Relaxed structures from a DFT study of an N dangling bond (backed by three Ga) near the interface of Si3N4 on the polar faces of GaN

They can include metastable forms and reference structures, such as a clean host or a free molecule. Learned potentials proposed many of the starting structures, and made any amorphous part.

A reaction's end (Ga75H21N146Si50), relaxed in r2SCAN:
292
Lattice="11.4786 0 0 -0.4415 11.4701 0 -0.2932 -0.2245 23.9293" pbc="T T T"
H 7.244 10.302 0.021
N 10.16 1.232 0.443
N 0.033 6.629 0.543
N 9.183 4.405 0.685
N 1.686 0.433 0.839
N 6.993 1.966 0.795
N 3.838 2.714 0.838
N 0.762 3.566 0.836
N 6.132 4.981 0.763
N 2.167 8.857 0.829
N 10.539 9.636 0.781
N 4.302 11.091 0.781
N 3.057 5.777 0.862
N 8.304 7.356 0.925
N 5.265 8.079 0.891
N 7.417 10.404 1.01
Ga 8.738 2.499 1.25
Ga 10.135 7.84 1.346
Ga 9.232 10.972 1.315
Ga 6.529 0.274 1.446
Ga 0.403 1.679 1.357
Ga 5.692 3.172 1.407
Ga 10.95 4.875 1.418
Ga 4.752 6.262 1.412
Ga 1.784 7.03 1.364
Ga 0.841 10.183 1.384
Ga 3.372 0.902 1.454
Ga 2.583 4.086 1.463
Ga 7.846 5.561 1.458
Ga 3.917 9.338 1.49
Ga 6.998 8.615 1.557
N 0.356 1.742 3.335
N 8.796 2.505 3.268
N 10.967 4.833 3.338
N 1.693 7.09 3.349
N 10.106 7.847 3.308
N 9.22 10.938 3.295
N 6.533 0.197 3.399
N 3.473 0.948 3.404
N 5.654 3.261 3.367
N 2.57 4.003 3.406
N 7.875 5.55 3.378
N 4.815 6.317 3.382
N 3.909 9.364 3.409
N 0.815 10.124 3.358
N 7.002 8.613 3.461
Ga 1.681 0.451 3.986
Ga 10.091 1.237 3.99
Ga 7.012 1.997 3.958
Ga 3.901 2.735 4.026
Ga 0.803 3.509 3.996
Ga 9.21 4.268 3.98
Ga 6.102 5.03 4.018
Ga 3.024 5.807 3.981
Ga -0.052 6.603 4.014
Ga 8.351 7.335 4.015
Ga 2.121 8.862 4.019
Ga 10.531 9.647 3.973
Ga 7.456 10.428 4.004
Ga 5.229 8.084 4.055
Ga 4.343 11.158 4.054
N 7.007 1.988 5.929
N 9.215 4.275 5.932
N 3.022 5.805 5.946
N 10.528 9.648 5.933
N 1.687 0.457 5.959
N 10.093 1.224 5.954
N 3.902 2.743 5.977
N 0.809 3.51 5.952
N 6.114 5.033 5.96
N -0.066 6.583 5.961
N 8.343 7.345 5.955
N 5.226 8.096 5.989
N 2.13 8.876 5.968
N 7.454 10.415 5.956
N 4.342 11.16 5.997
Ga 6.559 0.209 6.597
Ga 3.445 0.966 6.62
Ga 0.379 1.732 6.622
Ga 8.763 2.493 6.584
Ga 5.673 3.244 6.591
Ga 2.576 4.024 6.598
Ga 10.979 4.789 6.589
Ga 7.884 5.553 6.562
Ga 4.784 6.3 6.598
Ga 1.712 7.086 6.592
Ga 10.103 7.878 6.599
Ga 7.004 8.625 6.575
Ga 3.894 9.371 6.61
Ga 0.808 10.151 6.619
Ga 9.216 10.912 6.608
N 8.759 2.497 8.537
N 5.667 3.237 8.542
N 10.992 4.791 8.541
N 7.88 5.566 8.499
N 4.788 6.289 8.545
N 1.717 7.089 8.534
N 10.109 7.905 8.549
N 6.997 8.627 8.518
N 3.892 9.357 8.55
N 6.548 0.195 8.559
N 3.445 0.967 8.575
N 0.389 1.728 8.596
N 2.577 4.019 8.557
N 0.817 10.149 8.591
N 9.215 10.909 8.568
Ga 9.205 4.301 9.127
Ga -0.054 6.601 9.137
Ga 8.335 7.355 9.12
Ga 5.234 8.083 9.139
Ga 10.086 1.228 9.194
Ga 6.993 1.979 9.187
Ga 3.897 2.751 9.216
Ga 0.833 3.514 9.241
Ga 6.129 5.018 9.156
Ga 3.013 5.801 9.198
Ga 2.134 8.86 9.221
Ga 7.444 10.398 9.186
Ga 4.318 11.142 9.174
Ga 1.707 0.443 9.283
Ga 10.546 9.68 9.283
N 8.345 7.377 11.034
N 10.064 1.243 11.134
N 9.198 4.34 11.051
N 6.142 4.985 11.107
N 3.006 5.802 11.143
N -0.059 6.635 11.057
N 5.246 8.047 11.075
N 4.277 11.094 11.111
N 6.994 1.96 11.155
N 3.896 2.757 11.171
N 0.828 3.527 11.238
N 2.146 8.833 11.178
N 7.43 10.394 11.154
N 1.718 0.428 11.266
N 10.555 9.743 11.316
Ga 6.477 0.155 11.713
Ga 8.774 2.564 11.697
Ga 10.961 4.868 11.652
Ga 7.872 5.623 11.715
Ga 4.798 6.251 11.704
Ga 10.092 7.897 11.731
Ga 6.999 8.587 11.702
Ga 3.933 9.282 11.749
Ga 5.669 3.218 11.774
Ga 1.676 7.051 11.816
Ga 3.491 0.964 11.863
Ga 0.351 1.712 11.853
Ga 2.604 4.052 11.923
Ga 9.127 11 11.867
Ga 0.929 10.104 12.009
H 3.769 1.118 13.444
H 0.206 1.519 13.39
N 6.103 -0.012 13.545
N 8.947 2.948 13.549
N 10.794 5.198 13.585
N 8.082 5.774 13.631
N 5.013 6.099 13.6
N 9.998 7.818 13.629
N 6.984 8.279 13.591
N 1.403 7.123 13.739
N 4.06 8.677 13.742
N 2.952 4.27 13.798
N 9.027 -0.012 13.931
N 5.58 3.13 13.863
H -0.014 4.532 14.002
N 1.568 9.811 13.958
H 6.552 3.378 14.085
Si 9.151 4.57 14.08
Si 8.402 7.417 14.148
H 4.264 9.615 14.123
Si 5.497 7.606 14.193
Si -0.217 6.834 14.264
Si 4.558 4.644 14.354
H 0.448 2.654 14.451
Si 2.385 8.332 14.48
H 9.325 10.961 14.479
Si 5.596 1.321 14.571
Si 6.96 11.166 14.616
Si 8.835 1.709 14.709
N 0.552 3.394 15.151
N 7.255 1.366 15.275
Si 2.175 3.899 15.265
Si 0.895 10.592 15.252
N 1.52 0.799 15.504
N 9.204 4.323 15.747
N 10.67 10.637 15.677
N 3.368 2.73 15.846
N 4.655 0.449 15.901
N 10.096 1.83 15.908
N 5.694 7.641 15.905
N 8.47 7.853 15.856
N 6.59 10.166 15.926
N -0.386 6.784 16.014
N 4.711 4.824 16.085
Si 10.614 3.454 16.172
N 2.805 8.035 16.169
Si -0.104 0.798 16.28
Si 3.02 1.168 16.278
H 9.045 5.112 16.36
N 1.954 5.248 16.396
Si 7.039 8.58 16.442
Si 9.806 7.578 16.898
Si 4.376 7.919 16.9
N 1.29 10.021 16.895
Si 5.272 10.856 16.917
Si 4.539 3.333 16.979
H 6.423 2.051 17.062
Si 3.449 5.385 17.201
Si 0.502 5.746 17.152
Si -0.363 10.191 17.298
N 4.249 9.569 17.53
N 11.074 4.202 17.613
Si 2.512 9.16 17.602
N 5.697 2.352 17.718
H 6.812 6.038 17.838
N 2.594 1.343 17.927
N 10.304 8.909 17.941
N -0.144 0.309 18.003
N 9.398 6.428 18.088
N 4.066 6.689 18.101
N 6.856 0.112 18.172
N 3.497 3.993 18.196
N 7.087 8.759 18.154
H 2.049 0.602 18.34
H 8.745 2.13 18.648
N 0.607 6.74 18.589
Si 7.928 5.983 18.795
Si 2.672 2.723 18.935
Si 7.373 10.352 18.881
N 9.644 2.197 19.12
Si 10.063 3.878 19.051
Si 5.916 1.266 19.151
N 8.356 4.417 19.336
N 2.109 8.843 19.337
Si 10.364 0.677 19.419
Si 10.568 6.504 19.373
N 8.98 10.664 19.505
Si 10.112 9.288 19.645
Si 6.504 8.117 19.721
Si 4.279 6.269 19.825
Si 1.607 7.261 19.942
N 4.978 -0.073 19.952
N 1.298 3.02 19.963
N 3.812 2.294 20.121
N 10.929 4.969 20.076
N 5.43 4.894 20.167
N 7.501 6.853 20.249
N 2.567 5.852 20.273
N 9.901 7.763 20.319
N 4.896 7.915 20.274
N 6.641 9.747 20.319
N 6.401 2.466 20.369
Si 7.117 4.029 20.437
N 2.143 0.312 20.509
Si 1.125 4.646 20.613
N -0.027 9.882 20.599
Si 1.719 10.057 20.585
Si 3.777 0.734 20.796
Si 4.896 3.361 20.755
Si 4.782 9.729 20.805
N 10.989 0.93 21.136
Si 1.131 1.591 21.055
H -0.387 10.695 21.115
Si 8.696 7.366 21.472
H 0.166 8.227 21.522
N 0.707 7.362 21.563
N 3.139 9.87 21.678
Si 7.261 10.089 21.918
N 8.364 0.281 22.146
N 7.364 4.296 22.175
N 0.775 4.824 22.322
N 8.207 8.741 22.321
N 4.518 3.632 22.414
N 9.548 6.022 22.364
N 5.531 10.141 22.406
H 7.562 0.823 22.491
N 4.079 0.934 22.473
Si 9.804 1.255 22.5
N 1.676 2.296 22.538
N 10.121 3.03 22.52
H 5.496 6.117 22.563
Si -0.161 6.233 22.65
Si 8.97 4.392 22.838
Si 5.787 4.719 22.943
Si 3.429 2.401 23.046
Si 0.381 3.348 23.043
Si 4.052 10.822 22.96
H 1.931 8.63 23.736
H 10.174 9.395 23.689
H 7.956 7.285 23.843
H 5.01 7.909 23.801

A reaction's end (Ga75H21N146Si50), relaxed in r2SCAN:
292
Lattice="11.4786 0 0 -0.4415 11.4701 0 -0.2932 -0.2245 23.9293" pbc="T T T"
H 7.182 10.29 0.01
N 10.159 1.238 0.433
N 0.037 6.617 0.547
N 9.185 4.403 0.691
N 10.515 9.615 0.704
N 1.683 0.424 0.835
N 6.997 1.955 0.786
N 3.841 2.706 0.843
N 0.765 3.566 0.84
N 6.135 4.971 0.773
N 2.16 8.851 0.823
N 4.303 11.085 0.78
N 3.058 5.77 0.863
N 8.302 7.337 0.935
N 5.257 8.073 0.897
N 7.419 10.391 0.988
Ga 8.744 2.483 1.258
Ga 10.154 7.899 1.333
Ga 0.755 10.157 1.31
Ga 9.283 10.911 1.277
Ga 0.405 1.668 1.355
Ga 5.694 3.158 1.414
Ga 10.954 4.88 1.426
Ga 4.749 6.255 1.423
Ga 1.785 7.029 1.369
Ga 6.54 0.263 1.454
Ga 3.359 0.886 1.461
Ga 2.585 4.082 1.472
Ga 7.849 5.548 1.486
Ga 3.898 9.333 1.492
Ga 6.997 8.605 1.558
N 0.352 1.736 3.332
N 8.793 2.501 3.269
N 10.967 4.824 3.343
N 10.098 7.829 3.319
N 0.815 10.12 3.344
N 9.207 10.937 3.292
N 6.531 0.191 3.4
N 3.472 0.942 3.406
N 5.654 3.251 3.37
N 2.57 3.997 3.411
N 7.871 5.538 3.396
N 4.813 6.309 3.389
N 1.691 7.082 3.352
N 3.908 9.358 3.41
N 7.001 8.605 3.46
Ga 10.529 9.642 3.943
Ga 1.674 0.433 3.973
Ga 10.088 1.223 3.983
Ga 7.013 1.988 3.962
Ga 3.898 2.726 4.028
Ga 0.8 3.5 3.997
Ga 9.213 4.259 3.987
Ga 6.098 5.021 4.026
Ga 3.02 5.803 3.986
Ga -0.057 6.599 4.015
Ga 8.354 7.33 4.019
Ga 2.109 8.865 4.009
Ga 7.46 10.422 4.002
Ga 5.226 8.079 4.055
Ga 4.34 11.15 4.053
N 7.006 1.982 5.933
N 9.214 4.269 5.938
N 10.526 9.643 5.925
N 1.685 0.454 5.955
N 10.091 1.22 5.953
N 3.901 2.738 5.979
N 0.808 3.505 5.954
N 6.112 5.026 5.967
N 3.02 5.8 5.95
N -0.067 6.577 5.965
N 8.338 7.339 5.962
N 5.224 8.091 5.99
N 2.128 8.871 5.965
N 7.45 10.409 5.958
N 4.341 11.155 5.998
Ga 6.558 0.203 6.596
Ga 3.441 0.96 6.616
Ga 0.378 1.725 6.618
Ga 8.763 2.486 6.585
Ga 5.671 3.237 6.593
Ga 2.575 4.019 6.598
Ga 10.98 4.785 6.59
Ga 7.883 5.549 6.563
Ga 4.781 6.296 6.599
Ga 1.71 7.084 6.59
Ga 10.102 7.878 6.592
Ga 7.001 8.621 6.574
Ga 3.89 9.366 6.607
Ga 0.803 10.147 6.608
Ga 9.216 10.905 6.599
N 8.758 2.494 8.54
N 5.666 3.234 8.546
N 10.991 4.788 8.545
N 7.879 5.563 8.502
N 4.787 6.286 8.547
N 1.716 7.087 8.535
N 10.108 7.902 8.548
N 6.995 8.625 8.52
N 3.891 9.355 8.55
N 6.546 0.192 8.56
N 3.444 0.965 8.575
N 0.388 1.725 8.596
N 2.576 4.016 8.559
N 0.816 10.147 8.588
N 9.213 10.907 8.566
Ga 9.204 4.298 9.126
Ga -0.055 6.6 9.134
Ga 8.334 7.353 9.117
Ga 5.233 8.081 9.136
Ga 10.086 1.225 9.191
Ga 6.992 1.976 9.186
Ga 3.895 2.748 9.213
Ga 0.832 3.511 9.238
Ga 6.127 5.015 9.154
Ga 3.011 5.799 9.195
Ga 2.131 8.858 9.216
Ga 7.443 10.395 9.181
Ga 4.317 11.139 9.171
Ga 1.706 0.44 9.279
Ga 10.545 9.678 9.274
N 8.344 7.377 11.035
N 10.064 1.243 11.134
N 9.197 4.34 11.052
N 6.141 4.985 11.107
N 3.004 5.801 11.144
N -0.06 6.635 11.057
N 5.245 8.046 11.076
N 4.277 11.093 11.11
N 6.993 1.959 11.157
N 3.895 2.757 11.171
N 0.827 3.527 11.239
N 2.144 8.832 11.177
N 7.43 10.393 11.153
N 1.72 0.43 11.269
N 10.555 9.742 11.314
Ga 10.96 4.868 11.648
Ga 6.477 0.152 11.71
Ga 8.774 2.563 11.695
Ga 7.871 5.623 11.711
Ga 4.796 6.251 11.7
Ga 10.091 7.898 11.727
Ga 6.998 8.587 11.698
Ga 3.931 9.282 11.743
Ga 5.668 3.218 11.769
Ga 1.675 7.051 11.812
Ga 3.494 0.965 11.858
Ga 0.351 1.712 11.851
Ga 2.603 4.052 11.919
Ga 9.128 10.999 11.858
Ga 0.928 10.104 12.002
H 3.797 1.13 13.445
H 0.205 1.525 13.39
N 6.101 -0.017 13.543
N 8.944 2.951 13.55
N 10.792 5.201 13.584
N 8.08 5.776 13.631
N 5.012 6.1 13.599
N 9.996 7.821 13.628
N 6.983 8.283 13.592
N 1.402 7.125 13.739
N 4.058 8.677 13.742
N 2.951 4.271 13.796
N 9.023 -0.007 13.933
N 5.578 3.132 13.86
H -0.014 4.537 13.999
N 1.569 9.814 13.958
H 6.551 3.378 14.083
Si 9.148 4.572 14.078
Si 8.4 7.419 14.144
H 4.264 9.617 14.118
Si 5.495 7.608 14.19
Si 4.558 4.645 14.349
Si -0.219 6.837 14.26
H 0.442 2.662 14.449
Si 2.383 8.335 14.477
H 9.322 10.965 14.478
Si 5.585 1.319 14.559
Si 6.957 11.17 14.614
Si 8.829 1.712 14.707
N 0.55 3.397 15.154
Si 0.895 10.598 15.248
N 7.247 1.369 15.272
Si 2.175 3.901 15.262
N 1.519 0.805 15.502
N 9.201 4.33 15.747
N 10.67 10.644 15.675
N 3.368 2.733 15.848
N 4.651 0.449 15.902
N 10.09 1.836 15.91
N 5.693 7.644 15.904
N 8.468 7.856 15.855
N 6.591 10.171 15.929
N -0.387 6.788 16.014
N 4.714 4.827 16.083
Si 10.61 3.46 16.171
N 2.803 8.04 16.17
Si -0.105 0.806 16.275
Si 3.018 1.171 16.277
H 9.044 5.123 16.354
N 1.957 5.251 16.393
Si 7.037 8.584 16.435
Si 9.806 7.585 16.893
Si 4.374 7.924 16.897
N 1.291 10.03 16.895
Si 5.269 10.86 16.914
Si 4.541 3.336 16.975
H 6.421 2.049 17.054
Si 0.507 5.752 17.146
Si 3.453 5.389 17.196
Si -0.361 10.201 17.294
N 4.251 9.572 17.532
N 11.072 4.212 17.612
Si 2.512 9.166 17.599
N 5.699 2.354 17.714
N 2.59 1.348 17.926
H 6.797 6.066 17.873
N 10.304 8.918 17.936
N -0.147 0.317 18.001
N 9.395 6.442 18.095
N 4.069 6.693 18.099
N 6.855 0.114 18.176
N 3.502 3.999 18.196
N 7.09 8.764 18.153
H 2.039 0.611 18.338
H 8.759 2.137 18.625
N 0.616 6.75 18.583
Si 7.93 5.994 18.807
Si 2.676 2.728 18.932
Si 7.382 10.36 18.874
Si 5.912 1.274 19.148
N 9.644 2.207 19.122
Si 10.069 3.887 19.053
N 8.36 4.433 19.348
N 2.112 8.851 19.337
Si 10.37 0.69 19.423
Si 10.584 6.508 19.363
N 8.983 10.674 19.512
Si 10.123 9.303 19.634
Si 6.495 8.131 19.708
Si 4.277 6.267 19.82
Si 1.611 7.27 19.947
N 4.978 -0.076 19.95
N 1.306 3.027 19.965
N 3.829 2.294 20.107
N 10.934 4.979 20.076
N 5.436 4.902 20.168
N 2.57 5.859 20.272
N 7.498 6.88 20.271
N 9.918 7.773 20.312
N 4.895 7.924 20.269
N 6.66 9.746 20.322
N 6.405 2.468 20.369
Si 7.123 4.025 20.445
N 2.146 0.321 20.511
Si 1.131 4.652 20.617
N -0.024 9.892 20.589
Si 1.718 10.066 20.583
Si 3.78 0.74 20.794
Si 4.9 3.367 20.757
Si 4.758 9.73 20.798
N 10.99 0.942 21.138
Si 1.133 1.599 21.06
H -0.39 10.684 21.133
Si 8.73 7.319 21.431
H 0.19 8.246 21.548
N 0.716 7.371 21.565
N 3.136 9.871 21.679
Si 7.213 10.198 21.894
N 8.353 0.326 22.154
N 7.371 4.301 22.178
N 0.78 4.835 22.321
N 8.25 8.809 22.281
N 4.52 3.633 22.414
N 9.55 6.04 22.366
N 5.523 10.159 22.393
N 4.081 0.939 22.469
Si 9.823 1.273 22.521
N 1.682 2.307 22.537
N 10.131 3.048 22.517
H 7.58 0.857 22.582
H 5.505 6.113 22.571
Si -0.139 6.249 22.673
Si 8.972 4.39 22.854
Si 5.79 4.714 22.958
H 8.958 9.023 23.005
Si 4.036 10.83 22.968
Si 3.43 2.403 23.056
Si 0.391 3.36 23.053
H 1.929 8.607 23.731
H 4.991 7.89 23.806
H 7.936 7.153 23.852

A reaction's end (Ga75H21N146Si50), relaxed in HSE06:
292
Lattice="11.4786 0 0 -0.4415 11.4701 0 -0.2932 -0.2245 23.9293" pbc="T T T"
H 7.247 10.298 0.022
N 10.162 1.232 0.443
N 0.03 6.63 0.537
N 9.185 4.405 0.682
N 6.995 1.965 0.815
N 3.84 2.714 0.835
N 0.763 3.566 0.832
N 6.133 4.981 0.76
N 2.167 8.858 0.836
N 10.539 9.636 0.789
N 4.305 11.088 0.774
N 1.687 0.432 0.859
N 3.057 5.777 0.882
N 8.306 7.357 0.927
N 5.266 8.078 0.899
N 7.418 10.402 1.009
Ga 8.74 2.499 1.251
Ga 9.232 10.972 1.318
Ga 6.531 0.27 1.448
Ga 0.404 1.681 1.359
Ga 5.692 3.173 1.407
Ga 10.952 4.875 1.412
Ga 4.754 6.261 1.416
Ga 1.781 7.03 1.365
Ga 10.136 7.84 1.35
Ga 0.841 10.183 1.394
Ga 3.377 0.902 1.452
Ga 2.583 4.083 1.464
Ga 7.847 5.561 1.455
Ga 3.918 9.338 1.493
Ga 7.001 8.614 1.562
N 0.355 1.742 3.337
N 8.798 2.505 3.27
N 10.968 4.833 3.334
N 10.106 7.846 3.312
N 9.22 10.938 3.299
N 6.533 0.194 3.401
N 3.477 0.947 3.403
N 5.654 3.261 3.368
N 2.57 4 3.407
N 7.876 5.549 3.377
N 4.817 6.316 3.386
N 1.691 7.09 3.352
N 3.91 9.364 3.412
N 0.814 10.122 3.366
N 7.003 8.612 3.465
Ga 1.683 0.452 3.984
Ga 10.092 1.237 3.991
Ga 7.013 1.996 3.955
Ga 3.902 2.733 4.027
Ga 0.802 3.51 3.996
Ga 9.212 4.268 3.98
Ga 6.103 5.029 4.02
Ga 3.024 5.806 3.978
Ga -0.052 6.6 4.016
Ga 8.352 7.333 4.017
Ga 2.122 8.861 4.022
Ga 10.53 9.646 3.977
Ga 7.456 10.427 4.008
Ga 5.229 8.083 4.058
Ga 4.344 11.157 4.056
N 7.008 1.986 5.928
N 9.215 4.274 5.932
N 3.022 5.804 5.945
N 10.528 9.646 5.937
N 1.688 0.457 5.958
N 10.093 1.222 5.955
N 3.902 2.741 5.977
N 0.808 3.51 5.952
N 6.115 5.032 5.961
N -0.066 6.581 5.962
N 8.343 7.343 5.958
N 5.227 8.094 5.992
N 2.13 8.874 5.97
N 7.454 10.413 5.959
N 4.343 11.158 5.999
Ga 6.56 0.208 6.598
Ga 3.446 0.964 6.62
Ga 0.38 1.731 6.621
Ga 8.762 2.492 6.583
Ga 5.674 3.242 6.59
Ga 2.577 4.023 6.597
Ga 10.979 4.787 6.59
Ga 7.884 5.551 6.564
Ga 4.783 6.298 6.598
Ga 1.712 7.083 6.592
Ga 10.103 7.876 6.601
Ga 7.004 8.623 6.577
Ga 3.895 9.369 6.612
Ga 0.809 10.15 6.618
Ga 9.216 10.91 6.61
N 8.758 2.496 8.537
N 5.667 3.235 8.542
N 10.992 4.789 8.542
N 7.88 5.563 8.501
N 4.788 6.286 8.545
N 1.717 7.086 8.535
N 6.996 8.626 8.521
N 6.548 0.193 8.56
N 3.446 0.964 8.575
N 0.389 1.727 8.594
N 2.578 4.018 8.556
N 10.108 7.902 8.551
N 3.892 9.355 8.551
N 0.816 10.146 8.589
N 9.214 10.907 8.571
Ga 9.205 4.299 9.127
Ga -0.054 6.599 9.138
Ga 8.334 7.352 9.121
Ga 5.234 8.079 9.14
Ga 10.086 1.227 9.192
Ga 6.993 1.978 9.186
Ga 3.897 2.749 9.213
Ga 0.834 3.513 9.238
Ga 6.128 5.015 9.156
Ga 3.013 5.798 9.198
Ga 2.133 8.857 9.219
Ga 7.443 10.396 9.188
Ga 4.319 11.139 9.175
Ga 1.707 0.44 9.278
Ga 10.546 9.677 9.282
N 8.344 7.374 11.036
N 10.063 1.241 11.133
N 9.199 4.337 11.052
N 6.142 4.98 11.108
N 3.005 5.801 11.144
N -0.06 6.632 11.058
N 5.246 8.042 11.077
N 4.281 11.088 11.112
N 6.993 1.959 11.155
N 3.896 2.754 11.169
N 0.829 3.527 11.234
N 2.145 8.83 11.177
N 7.429 10.391 11.159
N 1.717 0.424 11.258
N 10.553 9.739 11.316
Ga 6.476 0.155 11.716
Ga 8.774 2.562 11.697
Ga 10.961 4.864 11.651
Ga 7.872 5.619 11.715
Ga 4.798 6.246 11.706
Ga 10.09 7.893 11.732
Ga 6.998 8.582 11.704
Ga 3.931 9.276 11.746
Ga 0.354 1.71 11.843
Ga 5.666 3.214 11.773
Ga 1.674 7.05 11.816
Ga 3.49 0.959 11.858
Ga 2.605 4.05 11.921
Ga 9.128 10.999 11.861
Ga 0.929 10.102 12.005
H 3.744 1.109 13.442
H 0.214 1.518 13.387
N 8.947 2.946 13.549
N 6.108 0.009 13.551
N 10.797 5.193 13.585
N 8.085 5.767 13.63
N 5.016 6.088 13.602
N 9.992 7.809 13.629
N 6.981 8.268 13.594
N 1.396 7.127 13.739
N 4.056 8.669 13.741
N 2.949 4.272 13.799
N 9.026 -0.004 13.938
N 5.575 3.123 13.872
H -0.015 4.53 14.007
N 1.565 9.81 13.959
H 6.545 3.377 14.09
Si 9.157 4.567 14.077
Si 8.398 7.407 14.149
H 4.264 9.602 14.125
Si 5.493 7.597 14.193
Si -0.222 6.83 14.263
Si 4.551 4.637 14.359
H 0.456 2.651 14.463
Si 2.38 8.333 14.48
H 9.322 10.972 14.487
Si 5.609 1.333 14.585
Si 6.961 11.178 14.622
Si 8.842 1.713 14.713
N 0.557 3.394 15.157
N 7.262 1.372 15.287
Si 2.178 3.907 15.271
Si 0.899 10.593 15.254
N 1.526 0.799 15.509
N 9.209 4.319 15.743
N 10.676 10.644 15.677
N 3.368 2.738 15.847
N 4.661 0.463 15.903
N 10.106 1.833 15.907
N 5.692 7.642 15.904
N 8.466 7.849 15.856
N 6.589 10.17 15.925
N -0.393 6.78 16.012
N 4.7 4.826 16.09
Si 10.618 3.456 16.171
N 2.804 8.037 16.169
Si -0.095 0.8 16.281
Si 3.025 1.175 16.279
H 9.048 5.106 16.356
N 1.948 5.25 16.403
Si 7.036 8.583 16.436
Si 9.804 7.577 16.896
Si 4.376 7.924 16.899
N 1.289 10.022 16.893
Si 5.273 10.862 16.916
Si 4.532 3.336 16.984
H 6.411 2.045 17.064
Si 3.443 5.389 17.204
Si 0.491 5.746 17.153
Si -0.363 10.193 17.297
N 4.245 9.573 17.52
N 11.069 4.21 17.612
Si 2.512 9.159 17.596
N 5.685 2.348 17.718
H 6.811 6.045 17.843
N 2.591 1.353 17.924
N 10.302 8.909 17.934
N -0.142 0.309 18.002
N 9.401 6.427 18.09
N 4.062 6.695 18.1
N 7.083 8.765 18.15
N 6.844 0.116 18.172
N 3.498 3.999 18.204
H 2.045 0.612 18.336
N 0.603 6.744 18.585
H 8.743 2.14 18.676
Si 7.931 5.988 18.797
Si 2.677 2.724 18.939
Si 7.368 10.358 18.875
Si 10.065 3.887 19.05
N 9.654 2.205 19.118
Si 5.901 1.273 19.151
N 8.359 4.423 19.34
N 2.112 8.842 19.33
Si 10.368 0.681 19.418
Si 10.569 6.51 19.374
N 8.978 10.67 19.494
Si 10.109 9.294 19.634
Si 6.504 8.121 19.714
Si 4.277 6.273 19.82
Si 1.604 7.262 19.933
N 4.981 -0.073 19.952
N 1.306 3.027 19.968
N 3.822 2.285 20.117
N 10.934 4.975 20.075
N 5.428 4.899 20.176
N 7.499 6.856 20.246
N 2.565 5.858 20.268
N 9.896 7.771 20.316
N 4.897 7.921 20.266
N 6.642 9.749 20.314
N 6.401 2.476 20.361
Si 7.112 4.042 20.437
N 2.142 0.316 20.502
Si 1.129 4.655 20.611
N -0.024 9.887 20.581
Si 1.721 10.059 20.571
Si 3.776 0.725 20.799
Si 4.899 3.359 20.755
Si 4.785 9.736 20.798
N 10.993 0.932 21.136
Si 1.134 1.598 21.051
H -0.382 10.698 21.098
N 0.696 7.358 21.545
Si 8.692 7.368 21.467
H 0.15 8.217 21.494
N 3.143 9.884 21.664
Si 7.264 10.087 21.912
N 8.373 0.274 22.151
N 7.365 4.298 22.173
N 0.774 4.826 22.32
N 8.2 8.737 22.32
N 4.519 3.627 22.412
N 9.545 6.022 22.358
N 5.533 10.143 22.397
H 7.571 0.817 22.484
N 4.075 0.933 22.473
Si 9.81 1.253 22.504
N 1.677 2.298 22.536
N 10.123 3.028 22.523
H 5.489 6.112 22.561
Si -0.168 6.23 22.64
Si 8.971 4.392 22.836
Si 5.787 4.716 22.938
Si 3.429 2.401 23.043
Si 0.38 3.349 23.04
Si 4.056 10.824 22.953
H 1.929 8.635 23.746
H 10.176 9.396 23.7
H 7.963 7.292 23.848
H 5.014 7.907 23.811
